Relaxed structures: Rb2Li2ZrTe4

One point defect at a time was put into Rb2Li2ZrTe4: Li vacancy (site 2 of 2); Rb vacancy; Li-on-Zr antisite. The perfect cell has 36 atoms. Its lattice was held, and the atoms relaxed.

Rb2Li2ZrTe4 (C2), relaxed in r2SCAN:
{"group": "C2", "cell": {"a": 6.675, "b": 14.782, "c": 6.658, "beta": 90.0}, "sites": [["Li", "2a", 0, 0, 0], ["Li", "2b", 0, 0.5, 0.5], ["Rb", "4c", 0.2498, 0.25, 0.2552], ["Te", "4c", 0.239, 0.605, 0.239], ["Te", "4c", 0.2393, 0.395, 0.7607], ["Zr", "2a", 0, 0.4999, 0]]}

Rb2Li2ZrTe4 (C2), relaxed in PBEsol:
{"group": "C2", "cell": {"a": 6.576, "b": 14.397, "c": 6.563, "beta": 90.0}, "sites": [["Li", "2a", 0, 0, 0], ["Li", "2b", 0, 0.5, 0.5], ["Rb", "4c", 0.25, 0.75, 0.7449], ["Te", "4c", 0.2418, 0.3931, 0.7587], ["Te", "4c", 0.2419, 0.6069, 0.2414], ["Zr", "2a", 0, 0.5, 0]]}

A neutral Li vacancy (site 2 of 2) in Rb2Li2ZrTe4 (C2), 36-atom cell, spin-polarized, relaxed in r2SCAN:
{"group": "C2", "cell": {"a": 14.895, "b": 14.782, "c": 13.349, "beta": 116.62}, "sites": [["Li", "2a", 0, 0.2501, 0], ["Li", "4c", 0.0054, 0.7504, 0.2531], ["Li", "4c", 0.249, 0.7511, 0.1249], ["Li", "4c", 0.2499, 0.249, 0.3748], ["Rb", "4c", 0.1179, 0.0023, 0.6832], ["Rb", "4c", 0.1192, 0.4984, 0.4367], ["Rb", "4c", 0.1219, 0.4989, 0.9347], ["Rb", "4c", 0.1243, 0.0001, 0.1867], ["Te", "4c", 0.1258, 0.3529, 0.6873], ["Te", "4c", 0.1265, 0.1451, 0.4376], ["Te", "4c", 0.1265, 0.8543, 0.933], ["Te", "4c", 0.1271, 0.6459, 0.6935], ["Te", "4c", 0.1323, 0.3558, 0.1843], ["Te", "4c", 0.1325, 0.1451, 0.9478], ["Te", "4c", 0.1366, 0.6435, 0.2023], ["Te", "4c", 0.1378, 0.8574, 0.4357], ["Zr", "4c", 0.2402, 0.2494, 0.6197], ["Zr", "4c", 0.2472, 0.7504, 0.8736]]}

A neutral Li vacancy (site 2 of 2) in Rb2Li2ZrTe4 (C2), 36-atom cell, spin-polarized, relaxed in PBEsol:
{"group": "C2", "cell": {"a": 14.681, "b": 14.397, "c": 13.152, "beta": 116.61}, "sites": [["Li", "2a", 0, 0.2501, 0], ["Li", "4c", 0.0053, 0.7506, 0.253], ["Li", "4c", 0.2486, 0.7514, 0.125], ["Li", "4c", 0.2494, 0.7488, 0.6247], ["Rb", "4c", 0.1181, 0.0026, 0.6832], ["Rb", "4c", 0.1199, 0.4983, 0.4372], ["Rb", "4c", 0.1215, 0.4986, 0.9345], ["Rb", "4c", 0.125, 0.0001, 0.187], ["Te", "4c", 0.1225, 0.3525, 0.6861], ["Te", "4c", 0.1236, 0.1451, 0.4353], ["Te", "4c", 0.1258, 0.8568, 0.9336], ["Te", "4c", 0.1261, 0.6433, 0.6923], ["Te", "4c", 0.1312, 0.1436, 0.9453], ["Te", "4c", 0.1313, 0.3573, 0.1855], ["Te", "4c", 0.1352, 0.6412, 0.2005], ["Te", "4c", 0.1365, 0.8601, 0.436], ["Zr", "4c", 0.2407, 0.2494, 0.6199], ["Zr", "4c", 0.2473, 0.7503, 0.8738]]}

A neutral Rb vacancy in Rb2Li2ZrTe4 (C2), 36-atom cell, relaxed in r2SCAN:
35
Lattice="3.3373 -7.3908 6.6577 3.3373 7.3908 6.6577 -13.3494 0 0" pbc="T T T"
Zr -3.356 -0.002 0.017
Li 0.002 0.084 0.098
Te -11.617 -1.558 1.597
Te -4.966 -1.583 1.578
Te -8.372 1.502 1.566
Te -1.82 1.562 1.643
Li -3.39 -0.032 3.334
Li -10.078 0.071 3.316
Rb -1.49 3.649 4.812
Rb -8.502 3.74 4.822
Rb 1.783 -3.745 5.035
Rb -5.125 -3.641 5.039
Te -8.419 -1.496 4.981
Te -1.74 -1.549 5.061
Te -4.954 1.542 5.063
Te 1.734 1.552 5.13
Zr -10.002 -0.027 6.673
Li -6.68 -0.04 6.68
Zr -3.32 0.027 6.653
Li 0.013 -0.007 6.68
Zr -6.682 7.377 6.651
Te -1.724 1.595 8.235
Te -4.886 -1.522 8.266
Te 1.719 -1.548 8.263
Te -8.407 1.548 8.252
Rb -5.028 3.698 8.339
Rb -1.682 -3.699 8.374
Rb 1.691 3.688 8.405
Li 3.394 -0.056 9.989
Li -3.284 0.017 9.977
Te -1.763 -1.587 11.708
Te -4.924 1.525 11.689
Te 1.753 1.54 11.694
Te 4.99 -1.506 11.789
Li -0.006 -0.034 13.255

A neutral Rb vacancy in Rb2Li2ZrTe4 (C2), 36-atom cell, relaxed in PBEsol:
35
Lattice="3.2879 -7.1984 6.5629 3.2879 7.1984 6.5629 -13.1516 0 0" pbc="T T T"
Zr -3.303 -0.002 0.016
Li 0.005 0.086 0.098
Te -11.458 -1.552 1.586
Te -4.911 -1.568 1.57
Te -8.232 1.488 1.56
Te -1.777 1.557 1.632
Li -3.341 -0.028 3.286
Li -9.935 0.073 3.267
Rb -8.349 3.63 4.774
Rb -1.497 3.564 4.763
Rb 1.74 -3.643 4.947
Te -8.28 -1.481 4.89
Rb -5.032 -3.551 4.956
Te -1.699 -1.534 4.973
Te -4.902 1.528 4.981
Te 1.691 1.549 5.046
Li -6.583 -0.046 6.587
Zr -3.273 0.024 6.56
Li 0.01 -0.006 6.584
Zr 3.295 -0.026 6.575
Zr -6.58 7.182 6.556
Te -8.269 1.535 8.147
Te -1.684 1.587 8.129
Rb -1.658 -3.604 8.249
Te -4.831 -1.514 8.167
Te 1.678 -1.541 8.156
Rb -4.953 3.599 8.231
Rb 1.665 3.594 8.278
Li 3.343 -0.061 9.845
Li -3.234 0.019 9.835
Te -1.717 -1.579 11.526
Te -4.864 1.518 11.514
Te 1.715 1.526 11.509
Te 4.94 -1.496 11.609
Li -0.003 -0.031 13.064

A neutral Li-on-Zr antisite in Rb2Li2ZrTe4 (C2), 36-atom cell, spin-polarized, relaxed in r2SCAN:
36
Lattice="3.3373 -7.3908 6.6577 3.3373 7.3908 6.6577 -13.3494 0 0" pbc="T T T"
Li -13.168 -0.094 0.256
Te -4.977 -1.396 1.595
Te -1.709 1.619 1.609
Li -10.244 -0.111 3.082
Li -3.301 0.083 3.359
Rb -4.96 -3.48 4.884
Te -8.4 -1.452 4.934
Rb -8.383 3.746 4.946
Te -4.923 5.417 4.934
Rb 1.593 -3.609 4.986
Te 1.723 1.602 4.963
Rb -1.634 3.751 4.963
Te -1.761 -1.466 5.141
Te -4.936 1.573 5.12
Te -7.68 -5.912 5.673
Zr -10.005 0.064 6.548
Zr 0 -7.281 6.658
Li -6.675 0.002 6.658
Li 0 0.116 6.658
Li -6.675 6.492 6.658
Zr -3.344 0.064 6.767
Te -5.669 -5.912 7.643
Te 1.761 -1.466 8.174
Te -8.413 1.573 8.196
Rb -1.593 -3.609 8.329
Rb -8.389 -3.48 8.431
Te -4.949 -1.452 8.382
Te -1.723 1.602 8.353
Rb -4.966 3.746 8.37
Rb 1.634 3.751 8.352
Te -8.426 5.417 8.382
Li 3.301 0.083 9.957
Li -3.106 -0.111 10.233
Te 4.977 -1.396 11.721
Te 1.709 1.619 11.707
Li -0.181 -0.094 13.059

A neutral Li-on-Zr antisite in Rb2Li2ZrTe4 (C2), 36-atom cell, spin-polarized, relaxed in PBEsol:
36
Lattice="3.2879 -7.1984 6.5629 3.2879 7.1984 6.5629 -13.1516 0 0" pbc="T T T"
Li -12.972 -0.091 0.263
Te -4.929 -1.372 1.584
Te -1.666 1.611 1.602
Li -10.106 -0.109 3.045
Li -3.249 0.081 3.308
Rb -4.891 -3.372 4.814
Te -8.266 -1.431 4.843
Rb 1.59 -3.527 4.922
Te 1.683 1.6 4.886
Rb -8.253 3.639 4.875
Rb -1.598 3.655 4.894
Te -4.838 5.231 4.854
Te -1.709 -1.451 5.049
Te -4.88 1.554 5.022
Te -7.576 -5.748 5.581
Zr -9.86 0.065 6.462
Zr 0 -7.082 6.563
Li -6.576 -0.003 6.563
Li 0 0.125 6.563
Li -6.576 6.291 6.563
Zr -3.292 0.065 6.664
Te -5.576 -5.748 7.545
Te 1.709 -1.451 8.077
Te -8.272 1.554 8.104
Rb -1.59 -3.527 8.204
Te -1.683 1.6 8.24
Rb 1.598 3.655 8.232
Rb -8.26 -3.372 8.312
Te -4.886 -1.431 8.283
Rb -4.899 3.639 8.251
Te -8.313 5.231 8.272
Li 3.249 0.081 9.817
Li -3.045 -0.109 10.081
Te 4.929 -1.372 11.542
Te 1.666 1.611 11.524
Li -0.18 -0.091 12.863
